Relaxed structures from a DFT study of a Si dangling bond (backed by three Si) near the interface of HfO2/SiO2 on Si(001)

They can include metastable forms and reference structures, such as a clean host or a free molecule. Learned potentials proposed many of the starting structures, and made any amorphous part.

A periodic cell (H3Hf33O130Si122, charge +1), relaxed in HSE06:
288
Lattice="10.8885 0 0 0 10.8885 0 1.0762 -0.3654 37.9438" pbc="T T T"
O 2.851 2.735 0.177
O 8.31 8.13 0.231
Si 4.03 3.856 0.284
Si 9.461 9.274 0.258
Si 1.59 1.736 0.418
Si 2.003 7.06 0.363
Si 4.098 9.403 0.418
Si 7.195 6.983 0.493
Si 7.507 1.807 0.568
Si 9.172 3.585 0.614
Si 0.239 8.153 1.534
Si 2.821 0.063 1.616
Si 8.483 0.028 1.706
Si 5.67 2.789 1.652
Si 3.025 5.472 1.708
Si 5.626 8.207 1.74
Si 8.299 5.395 1.796
Si 0.095 2.771 1.851
Si 4.265 1.389 2.97
Si 9.779 6.805 2.985
Si 1.52 9.539 2.989
Si 7.029 9.588 3.036
Si 1.555 4.171 3.057
Si 4.333 6.813 3.119
Si 9.775 1.304 3.186
Si 6.917 4.115 3.152
Si 5.623 0.043 4.372
Si 8.341 2.718 4.426
Si 2.921 2.751 4.361
Si 0.206 5.501 4.426
Si 2.902 8.199 4.373
Si 8.396 8.178 4.351
Si 0.248 -0.044 4.481
Si 5.634 5.478 4.524
Si 4.277 9.554 5.742
Si 1.598 1.384 5.767
Si 6.968 1.386 5.771
Si 4.237 4.095 5.788
Si 9.725 4.103 5.756
Si 7.05 6.849 5.785
Si 1.554 6.858 5.769
Si 9.721 9.511 5.778
Si 2.945 0.029 7.133
Si 8.346 0.012 7.088
Si 0.205 2.739 7.108
Si 5.625 2.757 7.131
Si 2.895 5.483 7.116
Si 8.383 5.463 7.141
Si 5.651 8.202 7.114
Si 11.074 8.172 7.148
Si 9.703 1.373 8.443
Si 4.302 1.389 8.498
Si 1.549 4.124 8.47
Si 6.994 4.113 8.492
Si 4.283 6.821 8.464
Si 9.728 6.813 8.522
Si 1.563 9.54 8.468
Si 7.015 9.559 8.476
Si 5.685 0.036 9.84
Si 11.044 -0.01 9.784
Si 8.344 2.723 9.827
Si 2.944 2.794 9.808
Si 2.931 8.179 9.824
Si 11.082 5.447 9.865
Si 5.636 5.488 9.86
Si 8.349 8.198 9.858
Si 1.512 1.416 11.029
Si 4.306 9.57 11.148
Si 4.309 4.115 11.237
Si 9.651 4.115 11.182
Si 1.571 6.82 11.192
Si 6.972 6.873 11.236
Si 9.712 9.542 11.223
Si 7.02 1.371 11.251
Si 2.897 0.094 12.339
Si 11.034 2.677 12.415
Si 11.088 8.165 12.545
Si 8.357 -0.012 12.637
Si 5.686 2.753 12.614
Si 2.947 5.5 12.569
Si 8.308 5.479 12.574
Si 5.59 8.262 12.674
Si 1.55 4.009 13.691
Si 1.651 9.588 13.708
Si 4.278 1.306 13.827
Si 9.799 1.316 13.911
Si 9.755 6.78 13.913
Si 7.018 4.106 14.024
Si 4.239 6.853 14.04
Si 7.166 9.486 14.162
Si 5.057 10.194 14.746
Si 2.629 2.478 15.063
Si 10.959 5.144 15.059
Si 0.558 0.153 15.151
Si 8.73 2.941 15.182
Si 3.215 8.668 15.173
Si 5.86 5.741 15.315
Si 8.296 7.783 15.475
O 1.572 1.357 15.574
O 9.844 4.065 15.636
O 7.047 6.782 15.723
H 0.841 5.784 16.144
O 3.06 3.29 16.39
O 8.179 2.167 16.502
O 11.207 10.224 16.547
O 5.126 5.406 16.719
O 2.522 8.685 16.666
O 8.94 8.058 16.949
Si 1.299 9.364 17.537
Si 2.596 3.363 17.95
O 6.486 3.542 17.85
Si 7.866 2.707 18.004
O 10.066 5.898 17.98
O 1.079 3.967 18.056
Si 5.328 4.635 18.124
Si 9.823 7.481 18.206
O 11.262 8.222 18.192
O 9.233 3.468 18.461
O 2.677 1.882 18.553
O 3.837 4.193 18.605
Si 10.515 4.477 18.649
O 1.974 10.264 18.684
O 7.445 1.504 18.964
O 5.961 5.548 19.29
Si 2.074 0.76 19.536
O 9.048 7.741 19.62
O 0.572 1.267 19.891
O 6.67 10.075 19.972
O 10.725 4.716 20.212
Si 7.535 0.544 20.256
O 9.134 0.271 20.419
Si 6.393 5.189 20.817
O 2.945 0.592 20.869
Si 10.391 1.036 21.058
O 7.832 4.53 21.081
Si 9.213 7.991 21.225
Hf 6.001 8.807 21.317
O 5.281 4.17 21.441
O 6.39 6.667 21.496
O 7.085 1.203 21.645
O 10.378 8.95 21.592
O 3.253 5.769 21.672
Hf 9.72 4.467 21.84
O 4.154 8.235 21.85
O 10.035 2.42 21.893
O 7.869 8.567 22.033
O 9.324 6.578 22.063
O 2.862 3.156 22.177
Si 3.891 4.381 22.205
O 1.563 7.713 22.152
O 11.033 0.282 22.338
Si 3.025 7.202 22.369
O 5.411 10.274 22.586
Hf 3.149 1.048 22.794
Hf 0.705 9.242 23.131
O 11.284 4.813 23.15
Hf 7.588 6.651 23.331
O 2.599 9.967 23.281
Hf 6.586 0.858 23.541
O 4.902 1.953 23.582
O 1.587 1.828 23.719
O 6.478 5.028 23.825
O 3.844 4.617 23.855
O 8.862 4.876 23.941
Hf 10.44 1.551 23.96
O 8.411 1.997 24.005
O 3.362 7.232 24.04
O 5.887 7.63 24.031
Hf 4.445 9.212 24.14
Hf 1.848 3.84 24.184
Hf 10.431 6.042 24.738
O 11.468 7.837 24.66
O 10.646 10.621 24.738
O 8.736 7.451 24.784
O 6.222 10.169 24.903
Hf 7.502 3.622 25.02
Hf 5.048 5.936 24.992
O 3.714 0.346 25.062
O 11.01 3.076 25.262
O 6.582 1.691 25.535
O 1.383 5.495 25.458
Hf 4.544 2.205 25.718
O 2.718 3.016 25.895
O 5.588 4.023 25.928
Hf 2.161 7.328 26.016
O 3.713 8.788 26.032
O 6.702 6.283 26.327
O 3.76 6.041 26.509
O 8.612 9.778 26.524
O 9.792 6.006 26.61
Hf 6.83 -0.235 26.767
Hf 8.306 7.593 26.788
Hf 10.53 10.439 26.796
O 1.46 0.785 26.86
O 7.988 3.767 26.913
O 1.285 9.131 26.874
Hf 3.021 10.483 26.917
O 9.932 1.468 27.046
Hf 0.939 2.721 27.169
O 4.694 0.906 27.349
O 6.513 8.831 27.568
Hf 6.514 4.932 27.9
O 9.98 7.944 28.022
O 1.945 6.91 28.068
O 7.263 1.151 28.19
O 10.388 3.925 28.207
O 2.246 3.794 28.324
Hf 8.875 2.509 28.385
O 4.913 3.688 28.463
Hf 3.382 5.477 28.495
O 8.029 6.187 28.546
Hf 9.961 5.869 28.752
O 5.221 6.407 28.849
O 2.775 9.728 28.875
O 10.625 10.338 28.872
Hf 0.837 8.521 28.978
Hf 5.597 1.892 29.208
O 0.923 1.878 29.362
O 7.3 3.479 29.413
Hf 5.772 8.345 29.397
O 5.404 10.495 29.65
O 3.732 1.52 29.904
O 11.069 6.948 30.115
Hf 2.356 2.981 30.209
O 9.269 1.881 30.273
O 2.898 5.116 30.379
O 7.381 8.227 30.384
Hf 3.609 10.379 30.527
Hf 10.894 0.495 30.587
O 9.545 4.657 30.765
O 4.417 8.496 30.903
O 0.911 9.37 30.885
O 5.858 2.501 31.25
Hf 7.93 3.252 31.403
O 1.945 0.861 31.61
O 1.068 3.699 31.671
Si 7.719 8.42 31.948
Si 10.589 4.507 31.978
O 3.515 3.4 32.066
O 7.077 4.93 32.099
Hf 11.166 7.874 32.139
O 9.178 7.858 32.203
O 9.885 0.105 32.282
O 2.406 7.225 32.263
O 7.471 9.963 32.332
Si 4.831 2.606 32.515
Hf 2.524 5.2 32.46
O 7.825 1.72 32.642
O 11.249 5.825 32.619
O 3.214 9.852 32.703
O 6.516 7.599 32.766
Si 8.418 0.259 32.931
O 4.249 1.131 32.89
Si 2.742 0.484 32.997
O 4.738 5.965 32.956
Hf 4.065 7.968 32.962
O 9.786 3.604 33.096
Si 6.385 5.951 33.103
O 5.429 3.313 33.857
O 11.191 8.717 33.938
O 1.921 0.791 34.318
O 2.441 5.223 34.424
O 7.19 5.851 34.52
O 8.271 0.078 34.556
Si 9.991 3.446 34.749
O 3.425 7.637 34.824
O 11.513 2.89 35.107
O 8.802 2.513 35.276
O 9.631 4.912 35.313
O 9.266 7.464 35.264
O 3.488 2.529 35.354
Si 5.111 2.791 35.38
Si 2.451 6.475 35.438
Si 10.758 8.141 35.367
O 6.206 1.577 35.528
Si 1.956 1.955 35.453
Si 8.485 6.065 35.484
Si 7.817 1.252 35.562
O 11.837 7.002 35.748
O 5.431 3.792 36.632
O 10.796 9.223 36.614
O 1.866 1.261 36.918
O 2.877 5.907 36.906
O 7.857 6.01 36.984
O 8.148 0.798 37.071
H 10.736 3.646 37.233
H 5.823 9.612 37.156
O 4.087 7.909 37.903

A periodic cell (H3Hf33O130Si122, net moment 1 μB), relaxed in HSE06:
288
Lattice="10.8885 0 0 0 10.8885 0 1.0762 -0.3654 37.9438" pbc="T T T"
O 2.86 2.72 0.161
O 8.322 8.111 0.216
Si 4.037 3.844 0.291
Si 9.467 9.261 0.265
Si 1.6 1.724 0.424
Si 2.009 7.05 0.373
Si 4.107 9.388 0.428
Si 7.204 6.971 0.5
Si 7.512 1.794 0.578
Si 9.179 3.57 0.622
Si 0.247 8.143 1.543
Si 2.83 0.049 1.623
Si 8.488 0.012 1.713
Si 5.676 2.776 1.66
Si 3.03 5.459 1.714
Si 5.636 8.192 1.746
Si 8.308 5.382 1.801
Si 0.105 2.757 1.855
Si 4.273 1.375 2.98
Si 9.788 6.791 2.995
Si 1.53 9.527 2.999
Si 7.037 9.569 3.045
Si 1.564 4.156 3.065
Si 4.344 6.798 3.125
Si 9.786 1.288 3.191
Si 6.927 4.101 3.159
Si 5.632 0.023 4.379
Si 2.93 2.738 4.372
Si 8.351 2.702 4.432
Si 0.216 5.486 4.434
Si 2.914 8.185 4.38
Si 8.407 8.163 4.364
Si 5.645 5.464 4.532
Si 0.258 10.832 4.491
Si 1.608 1.37 5.781
Si 6.982 1.361 5.774
Si 4.25 4.079 5.798
Si 9.735 4.088 5.765
Si 1.569 6.843 5.775
Si 7.06 6.834 5.797
Si 4.287 9.539 5.755
Si 9.735 9.494 5.79
Si 2.954 0.015 7.149
Si 8.361 -0.005 7.103
Si 0.215 2.726 7.121
Si 5.637 2.727 7.128
Si 2.91 5.471 7.127
Si 5.662 8.189 7.127
Si 8.395 5.446 7.152
Si 0.207 8.156 7.154
Si 4.315 1.377 8.513
Si 9.716 1.359 8.462
Si 1.561 4.113 8.48
Si 6.999 4.081 8.484
Si 4.294 6.809 8.481
Si 9.744 6.805 8.526
Si 1.573 9.527 8.487
Si 7.026 9.545 8.492
Si 11.056 -0.023 9.81
Si 8.348 2.706 9.836
Si 2.954 2.782 9.822
Si 5.648 5.444 9.845
Si 2.954 8.182 9.847
Si 5.694 0.023 9.857
Si 11.099 5.441 9.871
Si 8.364 8.174 9.863
Si 1.557 1.379 11.054
Si 9.683 4.085 11.179
Si 1.587 6.82 11.202
Si 6.985 6.815 11.207
Si 4.355 9.538 11.192
Si 9.706 9.534 11.245
Si 7.028 1.358 11.27
Si 4.316 4.105 11.254
Si 2.963 0.088 12.387
Si 11.059 2.655 12.412
Si 5.68 2.733 12.636
Si 2.967 5.515 12.587
Si 8.338 5.463 12.554
Si 5.678 8.186 12.626
Si 11.106 8.172 12.557
Si 8.336 -0.037 12.673
Si 1.53 4.04 13.686
Si 1.661 9.607 13.723
Si 4.283 1.32 13.908
Si 9.786 1.325 13.908
Si 9.731 6.814 13.912
Si 7.014 4.124 14.006
Si 4.256 6.913 14.035
Si 7.025 9.479 14.134
Si 2.623 2.52 15.047
Si 10.934 5.177 15.044
Si 0.559 0.186 15.142
Si 5.076 10.364 15.126
Si 8.723 2.968 15.165
Si 3.268 8.764 15.189
Si 5.858 5.766 15.298
Si 8.249 7.845 15.45
O 1.569 1.39 15.574
O 9.839 4.083 15.642
O 7.061 6.772 15.743
H 0.829 5.799 16.134
O 3.037 3.336 16.388
O 8.171 2.198 16.496
O 11.208 10.256 16.545
O 5.129 5.403 16.707
O 2.498 8.665 16.664
O 8.916 8.098 16.937
Si 1.294 9.373 17.515
Si 2.58 3.394 17.937
O 6.469 3.542 17.889
Si 7.86 2.723 17.993
O 10.042 5.931 17.983
O 1.064 3.998 18.069
Si 5.313 4.646 18.112
Si 9.797 7.52 18.181
O 11.234 8.26 18.201
O 9.217 3.494 18.471
O 2.659 1.913 18.552
O 3.822 4.215 18.61
Si 10.497 4.51 18.634
O 1.972 10.273 18.675
O 7.471 1.509 18.958
O 5.941 5.566 19.287
Si 2.062 0.772 19.507
O 9.028 7.765 19.616
O 11.445 1.272 19.881
O 6.662 10.089 19.971
Si 7.53 0.558 20.247
O 10.704 4.743 20.207
O 9.122 0.265 20.448
Si 6.374 5.196 20.805
O 2.927 0.61 20.854
Si 10.388 1.04 21.052
O 7.814 4.544 21.091
Si 9.197 7.998 21.215
Hf 5.992 8.81 21.293
O 5.268 4.175 21.439
O 6.366 6.671 21.499
O 7.066 1.223 21.634
O 10.353 8.957 21.616
O 3.242 5.78 21.672
Hf 9.708 4.476 21.822
O 10.031 2.425 21.892
O 4.148 8.247 21.879
O 7.848 8.567 22.029
O 9.311 6.585 22.061
O 2.842 3.17 22.174
Si 3.878 4.39 22.198
O 1.554 7.725 22.152
O 11.044 0.293 22.332
Si 3.013 7.209 22.373
O 5.414 10.272 22.576
Hf 3.129 1.056 22.768
O 11.27 4.82 23.148
Hf 0.696 9.253 23.13
Hf 7.572 6.649 23.32
O 2.593 9.98 23.279
Hf 6.574 0.864 23.523
O 4.883 1.95 23.571
O 1.581 1.838 23.721
O 6.464 5.026 23.828
Hf 10.432 1.561 23.948
O 3.834 4.62 23.851
O 8.848 4.882 23.943
O 8.402 2.001 24.001
O 3.345 7.231 24.045
O 5.876 7.624 24.044
Hf 4.44 9.213 24.127
Hf 1.837 3.848 24.178
Hf 10.418 6.05 24.727
O 11.456 7.846 24.661
O 10.636 10.631 24.734
O 8.72 7.454 24.78
O 6.216 10.172 24.893
Hf 7.494 3.624 25.016
Hf 5.037 5.936 24.992
O 3.708 0.346 25.071
O 10.999 3.079 25.26
O 6.569 1.695 25.524
O 1.369 5.501 25.454
Hf 4.531 2.203 25.706
O 2.708 3.023 25.893
O 5.579 4.024 25.933
Hf 2.151 7.332 26.011
O 3.704 8.789 26.026
O 6.692 6.285 26.332
O 3.748 6.041 26.509
O 8.607 9.781 26.519
O 9.781 6.011 26.604
Hf 6.825 -0.23 26.753
Hf 8.297 7.594 26.781
Hf 10.525 10.443 26.789
O 1.455 0.788 26.86
O 7.98 3.768 26.912
O 1.278 9.136 26.873
Hf 3.018 10.485 26.913
O 9.927 1.47 27.047
Hf 0.933 2.725 27.161
O 4.688 0.916 27.349
O 6.503 8.841 27.564
Hf 6.506 4.932 27.9
O 9.972 7.945 28.02
O 1.936 6.914 28.067
O 7.256 1.154 28.182
O 10.381 3.928 28.203
O 2.237 3.798 28.321
Hf 8.868 2.512 28.382
O 4.905 3.696 28.473
Hf 3.375 5.482 28.494
O 8.022 6.187 28.547
Hf 9.954 5.872 28.746
O 5.213 6.414 28.847
O 2.771 9.728 28.876
O 10.619 10.34 28.869
Hf 0.829 8.523 28.976
Hf 5.59 1.893 29.204
O 0.918 1.881 29.363
O 7.294 3.478 29.412
Hf 5.765 8.351 29.393
O 5.399 10.501 29.652
O 3.725 1.522 29.901
O 11.062 6.949 30.111
Hf 2.352 2.985 30.205
O 9.263 1.88 30.268
O 2.89 5.118 30.378
O 7.374 8.229 30.38
Hf 3.604 10.381 30.527
Hf 10.889 0.496 30.583
O 9.541 4.653 30.766
O 4.415 8.499 30.901
O 0.903 9.369 30.883
O 5.853 2.5 31.248
Hf 7.926 3.251 31.401
O 1.94 0.857 31.608
O 1.065 3.696 31.67
Si 7.715 8.419 31.945
Si 10.585 4.503 31.978
O 3.514 3.4 32.062
O 7.073 4.929 32.097
Hf 11.163 7.873 32.141
O 9.175 7.857 32.196
O 9.881 0.106 32.279
O 2.403 7.224 32.26
O 7.469 9.962 32.33
Si 4.828 2.604 32.516
Hf 2.52 5.198 32.462
O 7.821 1.718 32.637
O 11.246 5.823 32.616
O 3.208 9.85 32.702
O 6.514 7.599 32.764
Si 8.415 0.258 32.932
O 4.244 1.127 32.88
Si 2.736 0.482 32.997
O 4.737 5.965 32.954
Hf 4.06 7.965 32.963
O 9.786 3.6 33.096
Si 6.384 5.95 33.104
O 5.427 3.307 33.857
O 11.184 8.714 33.937
O 1.918 0.787 34.318
O 2.444 5.221 34.422
O 7.191 5.849 34.518
O 8.269 0.076 34.554
Si 9.992 3.441 34.753
O 3.422 7.634 34.82
O 11.514 2.885 35.104
O 3.488 2.524 35.346
O 8.801 2.508 35.272
O 9.631 4.909 35.308
O 9.264 7.459 35.257
Si 5.112 2.786 35.384
Si 2.451 6.47 35.442
Si 10.756 8.138 35.37
O 6.206 1.57 35.523
Si 1.957 1.948 35.459
Si 8.484 6.061 35.488
Si 7.818 1.246 35.569
O 11.834 6.993 35.735
O 5.435 3.785 36.632
O 10.801 9.215 36.615
O 1.872 1.25 36.918
O 2.876 5.905 36.906
O 7.859 6.002 36.984
O 8.152 0.792 37.072
H 10.731 3.623 37.233
H 5.831 9.596 37.162
O 4.098 7.894 37.901

A periodic cell (H3Hf33O130Si122, charge -1), relaxed in HSE06:
288
Lattice="10.8885 0 0 0 10.8885 0 1.0762 -0.3654 37.9438" pbc="T T T"
O 2.862 2.712 0.143
O 8.326 8.101 0.197
Si 4.037 3.837 0.293
Si 9.468 9.255 0.267
Si 1.603 1.717 0.425
Si 2.01 7.045 0.376
Si 4.108 9.38 0.43
Si 7.206 6.966 0.501
Si 7.511 1.787 0.583
Si 9.178 3.562 0.624
Si 0.247 8.137 1.546
Si 2.832 0.042 1.625
Si 8.487 0.004 1.715
Si 5.675 2.769 1.663
Si 3.03 5.452 1.715
Si 5.638 8.184 1.747
Si 8.309 5.377 1.802
Si 0.108 2.751 1.855
Si 4.273 1.369 2.985
Si 9.789 6.785 2.999
Si 1.531 9.521 3.003
Si 7.038 9.561 3.05
Si 1.565 4.149 3.069
Si 4.346 6.79 3.127
Si 9.788 1.281 3.192
Si 6.928 4.095 3.162
Si 5.632 0.015 4.383
Si 2.93 2.732 4.378
Si 8.353 2.695 4.435
Si 0.218 5.479 4.439
Si 2.917 8.178 4.382
Si 8.409 8.156 4.37
Si 5.647 5.457 4.537
Si 0.259 10.827 4.495
Si 1.609 1.364 5.789
Si 6.983 1.353 5.776
Si 4.253 4.073 5.803
Si 9.736 4.081 5.771
Si 1.572 6.837 5.778
Si 7.061 6.827 5.805
Si 4.288 9.531 5.761
Si 9.737 9.489 5.796
Si 8.362 -0.011 7.11
Si 0.215 2.72 7.13
Si 5.64 2.718 7.133
Si 2.913 5.467 7.132
Si 5.665 8.182 7.137
Si 2.955 0.009 7.157
Si 8.396 5.439 7.16
Si 0.211 8.151 7.16
Si 4.318 1.37 8.521
Si 9.715 1.352 8.471
Si 1.565 4.109 8.485
Si 7 4.07 8.491
Si 4.298 6.801 8.493
Si 9.748 6.802 8.531
Si 1.574 9.521 8.497
Si 7.029 9.54 8.502
Si 11.053 -0.029 9.822
Si 8.345 2.696 9.847
Si 2.956 2.778 9.829
Si 5.696 0.017 9.868
Si 5.651 5.43 9.854
Si 11.106 5.441 9.877
Si 2.962 8.182 9.857
Si 8.369 8.168 9.872
Si 1.566 1.367 11.059
Si 9.688 4.08 11.178
Si 1.594 6.821 11.211
Si 6.981 6.811 11.21
Si 4.361 9.535 11.208
Si 7.026 1.35 11.29
Si 4.32 4.091 11.272
Si 9.703 9.532 11.264
Si 2.986 0.103 12.403
Si 11.067 2.651 12.407
Si 8.344 5.462 12.548
Si 2.984 5.525 12.596
Si 5.699 8.191 12.636
Si 11.124 8.182 12.569
Si 8.31 -0.064 12.701
Si 5.654 2.695 12.665
Si 1.547 4.035 13.678
Si 1.7 9.605 13.732
Si 9.784 1.318 13.895
Si 9.73 6.826 13.907
Si 4.329 1.226 13.977
Si 7.01 4.119 13.989
Si 4.255 6.953 14.041
Si 6.928 9.525 14.181
Si 2.659 2.499 15.018
Si 10.941 5.181 15.023
Si 0.573 0.191 15.122
Si 8.731 2.975 15.143
Si 3.369 8.865 15.208
Si 5.862 5.778 15.269
Si 8.225 7.88 15.421
Si 5.167 10.48 15.511
O 1.563 1.409 15.565
O 9.846 4.087 15.634
O 7.077 6.762 15.732
H 0.83 5.798 16.12
O 3.045 3.339 16.366
O 8.184 2.214 16.486
O 11.211 10.272 16.537
O 2.499 8.67 16.646
O 5.146 5.395 16.689
O 8.907 8.106 16.924
Si 1.302 9.375 17.483
Si 2.59 3.398 17.906
O 6.481 3.544 17.916
Si 7.874 2.729 17.977
O 10.044 5.941 17.982
O 1.075 4.007 18.062
Si 5.318 4.647 18.09
Si 9.798 7.534 18.152
O 11.233 8.272 18.189
O 2.658 1.924 18.542
O 9.228 3.501 18.475
O 3.828 4.216 18.597
Si 10.507 4.518 18.61
O 1.96 10.27 18.673
O 7.508 1.515 18.955
O 5.931 5.574 19.279
Si 2.06 0.775 19.476
O 9.037 7.771 19.609
O 11.447 1.283 19.87
O 6.675 10.095 19.97
Si 7.542 0.566 20.236
O 10.712 4.747 20.194
O 9.127 0.258 20.472
O 2.922 0.619 20.837
Si 6.366 5.194 20.786
Si 10.399 1.043 21.041
O 7.809 4.553 21.095
Si 9.197 7.996 21.202
Hf 5.995 8.804 21.261
O 5.266 4.171 21.433
O 6.351 6.664 21.496
O 7.064 1.234 21.622
O 10.338 8.961 21.638
O 3.243 5.785 21.667
Hf 9.712 4.479 21.794
O 10.037 2.425 21.892
O 4.153 8.253 21.9
O 7.839 8.552 22.015
O 9.317 6.585 22.057
O 1.556 7.731 22.148
O 2.832 3.178 22.165
Si 3.876 4.391 22.186
O 11.071 0.301 22.322
Si 3.013 7.211 22.371
O 5.433 10.259 22.561
Hf 3.116 1.061 22.738
O 11.267 4.821 23.142
Hf 0.699 9.26 23.124
Hf 7.568 6.637 23.3
O 2.6 9.987 23.273
Hf 6.572 0.864 23.5
O 4.874 1.939 23.555
O 1.584 1.843 23.722
O 3.834 4.616 23.843
O 6.461 5.017 23.827
Hf 10.435 1.567 23.93
O 8.846 4.88 23.942
O 8.402 1.998 23.998
O 3.34 7.225 24.044
O 5.876 7.612 24.049
Hf 4.448 9.206 24.107
Hf 1.836 3.851 24.167
Hf 10.415 6.053 24.711
O 11.455 7.851 24.657
O 10.637 10.637 24.725
O 8.712 7.45 24.769
O 6.216 10.169 24.882
Hf 7.496 3.622 25.008
Hf 5.036 5.931 24.988
O 3.71 0.344 25.078
O 10.997 3.078 25.254
O 1.364 5.503 25.447
O 6.563 1.693 25.511
Hf 4.526 2.199 25.689
O 2.707 3.027 25.889
O 5.579 4.021 25.936
Hf 2.15 7.333 26.001
O 3.703 8.787 26.015
O 6.688 6.286 26.333
O 3.745 6.038 26.505
O 8.609 9.781 26.509
O 9.779 6.014 26.593
Hf 6.827 -0.226 26.737
Hf 8.296 7.592 26.766
Hf 10.528 10.445 26.778
O 1.457 0.788 26.858
O 7.979 3.767 26.907
O 1.279 9.137 26.868
Hf 3.022 10.483 26.904
O 9.929 1.47 27.044
Hf 0.934 2.725 27.15
O 4.688 0.924 27.347
O 6.5 8.849 27.557
Hf 6.505 4.931 27.893
O 9.971 7.946 28.011
O 1.935 6.915 28.06
O 7.255 1.156 28.172
O 10.382 3.929 28.195
O 2.234 3.801 28.316
Hf 8.869 2.513 28.375
O 4.901 3.704 28.48
Hf 3.374 5.484 28.488
O 8.023 6.184 28.541
Hf 9.955 5.874 28.733
O 5.211 6.419 28.842
O 2.774 9.726 28.873
O 10.619 10.34 28.862
Hf 0.828 8.523 28.968
Hf 5.589 1.893 29.195
O 0.918 1.882 29.36
O 7.293 3.476 29.407
Hf 5.764 8.355 29.385
O 5.4 10.506 29.651
O 3.723 1.523 29.896
O 11.059 6.949 30.103
Hf 2.353 2.987 30.198
O 9.262 1.878 30.262
O 2.888 5.12 30.373
O 7.372 8.231 30.373
Hf 3.603 10.383 30.523
Hf 10.889 0.496 30.576
O 9.542 4.649 30.761
O 4.417 8.502 30.897
O 0.901 9.368 30.877
O 5.852 2.499 31.243
Hf 7.925 3.249 31.395
O 1.939 0.854 31.603
O 1.066 3.695 31.666
Si 7.715 8.418 31.938
Si 10.585 4.5 31.974
O 3.514 3.4 32.056
O 7.073 4.928 32.091
Hf 11.163 7.873 32.137
O 9.174 7.855 32.185
O 9.881 0.105 32.272
O 2.403 7.223 32.254
O 7.47 9.961 32.324
Si 4.828 2.603 32.511
Hf 2.519 5.197 32.458
O 7.821 1.715 32.628
O 11.246 5.821 32.609
O 3.207 9.848 32.698
O 6.516 7.597 32.758
Si 8.416 0.257 32.928
O 4.243 1.125 32.87
O 4.738 5.964 32.947
Si 2.735 0.48 32.993
Hf 4.06 7.964 32.96
O 9.786 3.597 33.091
Si 6.386 5.949 33.1
O 5.427 3.304 33.853
O 11.179 8.715 33.93
O 1.917 0.785 34.312
O 2.448 5.221 34.416
O 8.269 0.076 34.548
O 7.191 5.847 34.512
Si 9.993 3.438 34.751
O 3.421 7.633 34.813
O 11.516 2.882 35.095
O 9.262 7.457 35.246
O 3.488 2.521 35.333
O 8.799 2.505 35.262
O 9.631 4.908 35.3
Si 5.112 2.784 35.384
Si 2.452 6.469 35.441
Si 10.753 8.137 35.367
O 6.207 1.566 35.513
Si 1.958 1.944 35.458
Si 8.484 6.059 35.488
Si 7.819 1.244 35.569
O 11.832 6.989 35.719
O 5.436 3.782 36.628
O 10.803 9.21 36.611
O 1.874 1.245 36.912
O 2.873 5.904 36.902
O 7.858 5.999 36.98
O 8.154 0.791 37.068
H 10.721 3.608 37.228
H 5.83 9.586 37.161
O 4.1 7.886 37.894
